Relaxed surfaces of Ti2In5 (P4/mbm)

Miller indices refer to the conventional cell with roughly a = 10.0 Å, c = 3.0 Å. A slab's termination, or an adsorbate's site, needn't be the most stable one. Unless it was free, the lattice is the bulk crystal's, which may come from another functional.

A (201) slab (40 In and 16 Ti atoms), relaxed in RPBE:
56
Lattice="10.2277 0 0 0 11.908 0 0 0 24.7311" pbc="T T F"
In 0.594 5.17 7.426
In 4.519 11.124 7.426
In 8.187 3.678 7.948
In 7.154 9.632 7.947
In 5.151 3.549 8.14
In 10.19 9.504 8.14
Ti 6.816 1.027 8.292
Ti 8.525 6.982 8.292
In 2.078 2.684 8.658
In 3.036 8.638 8.658
Ti 3.117 5.578 9.018
Ti 1.996 11.532 9.018
In 9.616 1.118 9.144
In 5.725 7.072 9.145
In 4.454 0.896 10.033
In 0.66 6.851 10.033
In 8.117 5.231 10.631
In 7.225 11.185 10.631
Ti 6.951 2.332 10.696
Ti 8.39 8.286 10.696
In 5.114 4.695 11.052
In 0 10.648 11.052
Ti 1.854 1.083 11.436
In 2.086 4.157 11.408
Ti 3.26 7.038 11.436
In 3.028 10.111 11.408
In 9.569 2.744 11.963
In 5.773 8.698 11.964
In 4.455 2.234 12.767
In 0.659 8.188 12.768
In 7.2 0.821 13.323
Ti 6.967 3.894 13.295
In 8.141 6.775 13.323
Ti 8.374 9.849 13.295
In 0 0.284 13.679
In 5.114 6.237 13.679
Ti 1.838 2.646 14.035
Ti 3.276 8.6 14.035
In 2.111 5.701 14.1
In 3.003 11.655 14.1
In 9.568 4.081 14.698
In 5.774 10.036 14.699
In 4.503 3.86 15.587
In 0.611 9.814 15.587
Ti 7.11 5.354 15.713
Ti 8.231 11.308 15.713
In 7.192 2.294 16.073
In 8.15 8.248 16.073
Ti 1.703 3.95 16.439
Ti 3.411 9.905 16.44
In 0.038 1.428 16.591
In 5.077 7.383 16.591
In 3.073 1.3 16.784
In 2.041 7.254 16.783
In 9.633 5.762 17.305
In 5.709 11.716 17.306

A (201) slab with H added as an adsorbate (1 H, 40 In and 16 Ti atoms, net moment 0.4 μB), relaxed in RPBE with the first 28 atoms held:
57
Lattice="10.2277 0 0 0 11.908 0 0 0 24.7311" pbc="T T F"
In 0.594 5.17 6.176
In 4.519 11.124 6.176
In 8.187 3.678 6.698
In 7.154 9.632 6.697
In 5.151 3.549 6.89
In 10.19 9.504 6.89
Ti 6.816 1.027 7.042
Ti 8.525 6.982 7.042
In 2.078 2.684 7.408
In 3.036 8.638 7.408
Ti 3.117 5.578 7.768
Ti 1.996 11.532 7.768
In 9.616 1.118 7.894
In 5.725 7.072 7.895
In 4.454 0.896 8.783
In 0.66 6.851 8.783
Ti 6.951 2.332 9.446
In 8.117 5.231 9.381
Ti 8.39 8.286 9.446
In 7.225 11.185 9.381
In 5.114 4.695 9.802
In 0 10.648 9.802
Ti 1.854 1.083 10.186
In 2.086 4.157 10.158
Ti 3.26 7.038 10.186
In 3.028 10.111 10.158
In 9.569 2.744 10.713
In 5.773 8.698 10.714
In 4.454 2.239 11.526
In 0.662 8.176 11.497
In 8.137 6.761 12.037
In 7.195 0.816 12.076
Ti 6.963 3.897 12.066
Ti 8.373 9.836 12.062
In 10.223 0.291 12.43
In 5.112 6.244 12.443
Ti 1.826 2.666 12.779
In 2.111 5.703 12.842
Ti 3.273 8.602 12.768
In 3.006 11.668 12.836
In 5.764 10.035 13.421
In 9.559 4.1 13.463
In 0.626 9.784 14.258
In 4.508 3.869 14.35
Ti 7.112 5.394 14.488
Ti 8.225 11.289 14.533
In 7.19 2.281 14.828
In 8.17 8.283 14.805
Ti 1.701 3.971 15.189
Ti 3.389 9.918 15.173
In 0.034 1.438 15.338
In 5.068 7.429 15.336
In 3.063 1.315 15.529
In 2.037 7.259 15.519
H 7.87 10.074 15.917
In 5.693 11.656 16.045
In 9.635 5.793 16.068

A (201) slab with H added as an adsorbate (1 H, 40 In and 16 Ti atoms, net moment 0.1 μB), relaxed in RPBE with the first 28 atoms held:
57
Lattice="10.2277 0 0 0 11.908 0 0 0 24.7311" pbc="T T F"
In 0.594 5.17 6.176
In 4.519 11.124 6.176
In 8.187 3.678 6.698
In 7.154 9.632 6.697
In 5.151 3.549 6.89
In 10.19 9.504 6.89
Ti 6.816 1.027 7.042
Ti 8.525 6.982 7.042
In 2.078 2.684 7.408
In 3.036 8.638 7.408
Ti 3.117 5.578 7.768
Ti 1.996 11.532 7.768
In 9.616 1.118 7.894
In 5.725 7.072 7.895
In 4.454 0.896 8.783
In 0.66 6.851 8.783
Ti 6.951 2.332 9.446
In 8.117 5.231 9.381
Ti 8.39 8.286 9.446
In 7.225 11.185 9.381
In 5.114 4.695 9.802
In 0 10.648 9.802
Ti 1.854 1.083 10.186
In 2.086 4.157 10.158
Ti 3.26 7.038 10.186
In 3.028 10.111 10.158
In 9.569 2.744 10.713
In 5.773 8.698 10.714
In 4.45 2.234 11.515
In 0.656 8.181 11.523
Ti 6.97 3.901 12.044
Ti 8.356 9.872 12.031
In 7.185 0.848 12.105
In 8.153 6.776 12.077
In 10.218 0.276 12.407
In 5.122 6.247 12.43
Ti 1.834 2.626 12.782
In 2.132 5.684 12.847
Ti 3.259 8.601 12.791
In 2.987 11.648 12.856
In 9.582 4.106 13.44
In 5.754 10.049 13.439
In 4.527 3.863 14.331
In 0.587 9.8 14.335
Ti 7.113 5.384 14.485
Ti 8.227 11.33 14.465
In 8.079 8.269 14.805
In 7.237 2.352 14.895
Ti 1.721 3.962 15.245
Ti 3.382 9.883 15.188
In 0.062 1.436 15.306
In 5.025 7.362 15.355
In 3.089 1.305 15.528
In 1.968 7.19 15.533
In 5.696 11.723 16.029
In 9.507 5.513 16.185
H 0.423 3.829 16.58
